Relaxed structures: P-6m2 NbN(10-10) on Pm-3m HoTl(110)

9 cells of NbN(10-10) on 4 of HoTl(110), with [1-21-9] along [1-12]; the film is strained by +3.3% and +0.0% in the plane and −0.9% along its normal. The learned potential PET-MAD placed the film on the substrate, for up to three pairs of terminations. DFT then relaxed up to 6 Å on each side of the interface, with the rest of the substrate held and the rest of the film rigid, and the same atoms of each slab alone.

The interface (20 Ho, 45 N, 45 Nb and 20 Tl atoms), relaxed in r2SCAN+rVV10:
130
Lattice="7.4621 5.2765 0 -7.4621 5.2765 0 0 0 38.4" pbc="T T F"
Tl -1.873 2.643 7.249
Tl 1.858 2.643 7.249
Tl -1.873 7.92 7.249
Tl 1.858 7.92 7.249
Ho -0.007 0.007 7.355
Ho -3.738 5.284 7.355
Ho -0.007 5.284 7.355
Ho 3.724 5.284 7.355
Tl -5.6 5.284 10.045
Tl -1.869 5.284 10.045
Tl 1.862 5.284 10.045
Tl 5.593 5.284 10.045
Ho -3.733 2.643 10.052
Ho -0.002 2.643 10.052
Ho 3.729 2.643 10.052
Ho -0.002 7.919 10.052
Ho 0 0 12.718
Tl -1.865 2.638 12.718
Tl 1.865 2.638 12.718
Ho -3.731 5.277 12.718
Ho 0 5.277 12.718
Ho 3.731 5.277 12.718
Tl -1.865 7.915 12.718
Tl 1.865 7.915 12.718
Tl -5.602 5.406 15.313
Ho -3.774 2.75 15.423
Ho 0.026 2.779 15.415
Tl -1.861 5.391 15.369
Tl 1.85 5.422 15.398
Tl 5.57 5.435 15.357
Ho 3.738 2.787 15.483
Ho -0.039 8.018 15.49
Tl -1.88 2.843 17.873
Tl 1.832 2.854 18.032
Tl 1.853 8.114 18.023
Ho -0.04 0.191 18.127
Ho -3.735 5.493 18.141
Tl -1.896 8.127 18.088
Ho -0.038 5.456 18.333
Ho 3.71 5.525 18.322
N -1.008 4.117 20.296
N 3.139 4.662 20.337
N 7.255 5.232 20.313
N -3.558 5.811 20.317
N 0.557 6.379 20.332
N 4.707 6.926 20.297
N 1.433 2.306 20.394
N -1.882 8.161 20.448
N 2.269 8.746 20.381
Nb -0.648 2.023 21.009
Nb 3.506 2.599 21.032
Nb -3.115 3.744 21.013
Nb 1.036 4.339 21.05
Nb -5.613 5.524 21.034
Nb 2.663 6.707 21.044
Nb 0.195 8.445 21.029
Nb 5.181 4.931 21.059
Nb -1.483 6.116 21.059
N 0.181 3.176 22.73
N 4.331 3.765 22.747
N -2.301 4.926 22.724
N 1.849 5.525 22.741
N 6 6.122 22.723
N -4.783 6.699 22.728
N -0.631 7.284 22.747
N 3.515 7.872 22.728
N 1.019 9.625 22.725
Nb 0.604 1.129 23.564
Nb -1.882 2.886 23.559
Nb 2.263 3.472 23.572
Nb -4.368 4.642 23.565
Nb -0.224 5.229 23.575
Nb 3.922 5.82 23.575
Nb -2.714 6.99 23.573
Nb 1.435 7.576 23.57
Nb -1.05 9.334 23.573
N 1.436 2.299 25.26
N -1.052 4.058 25.26
N 3.094 4.644 25.26
N 7.24 5.23 25.26
N -3.539 5.817 25.26
N 0.607 6.403 25.26
N 4.752 6.989 25.26
N -1.881 8.162 25.26
N 2.265 8.748 25.26
Nb -0.641 2.007 26.095
Nb 3.505 2.593 26.095
Nb -3.128 3.765 26.095
Nb 1.017 4.352 26.095
Nb 5.163 4.938 26.095
Nb -5.616 5.524 26.095
Nb -1.47 6.111 26.095
Nb 2.676 6.697 26.095
Nb 0.188 8.456 26.095
N 0.188 3.18 27.788
N 4.334 3.766 27.788
N -2.299 4.939 27.788
N 1.847 5.525 27.788
N 5.992 6.111 27.788
N -4.786 6.698 27.788
N -0.641 7.284 27.788
N 3.505 7.87 27.788
N 1.018 9.629 27.788
Nb 0.602 1.128 28.636
Nb -1.886 2.887 28.636
Nb 2.26 3.473 28.636
Nb -4.373 4.646 28.636
Nb -0.227 5.232 28.636
Nb 3.918 5.818 28.636
Nb -2.715 6.991 28.636
Nb 1.431 7.577 28.636
Nb -1.057 9.336 28.636
N 1.432 2.3 30.332
N -1.056 4.059 30.332
N 3.09 4.645 30.332
N 7.236 5.231 30.332
N -3.543 5.817 30.332
N 0.603 6.404 30.332
N 4.748 6.99 30.332
N -1.885 8.162 30.332
N 2.261 8.749 30.332
Nb -0.64 2.011 31.108
Nb 3.506 2.598 31.108
Nb -3.127 3.77 31.108
Nb 1.018 4.357 31.108
Nb 5.164 4.943 31.108
Nb -5.614 5.529 31.108
Nb -1.469 6.115 31.108
Nb 2.677 6.702 31.108
Nb 0.189 8.461 31.108

The strained slab of P-6m2 NbN(10-10) alone (45 N and 45 Nb atoms), relaxed in r2SCAN+rVV10:
90
Lattice="7.4621 5.2765 0 -7.4621 5.2765 0 0 0 24" pbc="T T F"
N 1.426 2.315 6.692
N -1.062 4.074 6.692
N 3.084 4.66 6.692
N 7.23 5.246 6.692
N -3.549 5.832 6.692
N 0.597 6.419 6.692
N 4.742 7.005 6.692
N -1.891 8.178 6.692
N 2.255 8.764 6.692
Nb -0.648 2.022 7.259
Nb 3.498 2.608 7.259
Nb -3.135 3.781 7.259
Nb 1.01 4.367 7.259
Nb 5.156 4.954 7.259
Nb -5.622 5.54 7.259
Nb -1.477 6.126 7.259
Nb 2.669 6.712 7.259
Nb 0.181 8.471 7.259
N 0.182 3.194 9.017
N 4.327 3.781 9.017
N -2.306 4.953 9.017
N 1.84 5.539 9.017
N 5.986 6.126 9.017
N -4.793 6.712 9.017
N -0.647 7.298 9.017
N 3.498 7.885 9.017
N 1.011 9.643 9.017
Nb 0.596 1.142 9.831
Nb -1.891 2.901 9.831
Nb 2.255 3.487 9.831
Nb -4.378 4.66 9.831
Nb -0.233 5.246 9.831
Nb 3.913 5.832 9.831
Nb -2.72 7.005 9.831
Nb 1.426 7.591 9.831
Nb -1.062 9.35 9.831
N 1.427 2.314 11.526
N -1.061 4.073 11.526
N 3.085 4.66 11.526
N 7.231 5.246 11.526
N -3.548 5.832 11.526
N 0.598 6.418 11.526
N 4.743 7.005 11.526
N -1.89 8.177 11.526
N 2.256 8.763 11.526
Nb -0.65 2.022 12.362
Nb 3.496 2.608 12.362
Nb -3.137 3.781 12.362
Nb 1.008 4.367 12.362
Nb 5.154 4.953 12.362
Nb -5.625 5.54 12.362
Nb -1.479 6.126 12.362
Nb 2.667 6.712 12.362
Nb 0.179 8.471 12.362
N 0.179 3.195 14.054
N 4.325 3.782 14.054
N -2.308 4.954 14.054
N 1.838 5.54 14.054
N 5.983 6.127 14.054
N -4.795 6.713 14.054
N -0.65 7.299 14.054
N 3.496 7.886 14.054
N 1.008 9.644 14.054
Nb 0.592 1.143 14.902
Nb -1.895 2.902 14.902
Nb 2.251 3.488 14.902
Nb -4.382 4.661 14.902
Nb -0.237 5.247 14.902
Nb 3.909 5.833 14.902
Nb -2.724 7.006 14.902
Nb 1.422 7.592 14.902
Nb -1.066 9.351 14.902
N 1.423 2.315 16.598
N -1.065 4.074 16.598
N 3.081 4.66 16.598
N 7.226 5.246 16.598
N -3.552 5.833 16.598
N 0.594 6.419 16.598
N 4.739 7.005 16.598
N -1.894 8.178 16.598
N 2.252 8.764 16.598
Nb -0.649 2.027 17.374
Nb 3.497 2.613 17.374
Nb -3.136 3.786 17.374
Nb 1.009 4.372 17.374
Nb 5.155 4.958 17.374
Nb -5.623 5.545 17.374
Nb -1.478 6.131 17.374
Nb 2.668 6.717 17.374
Nb 0.18 8.476 17.374
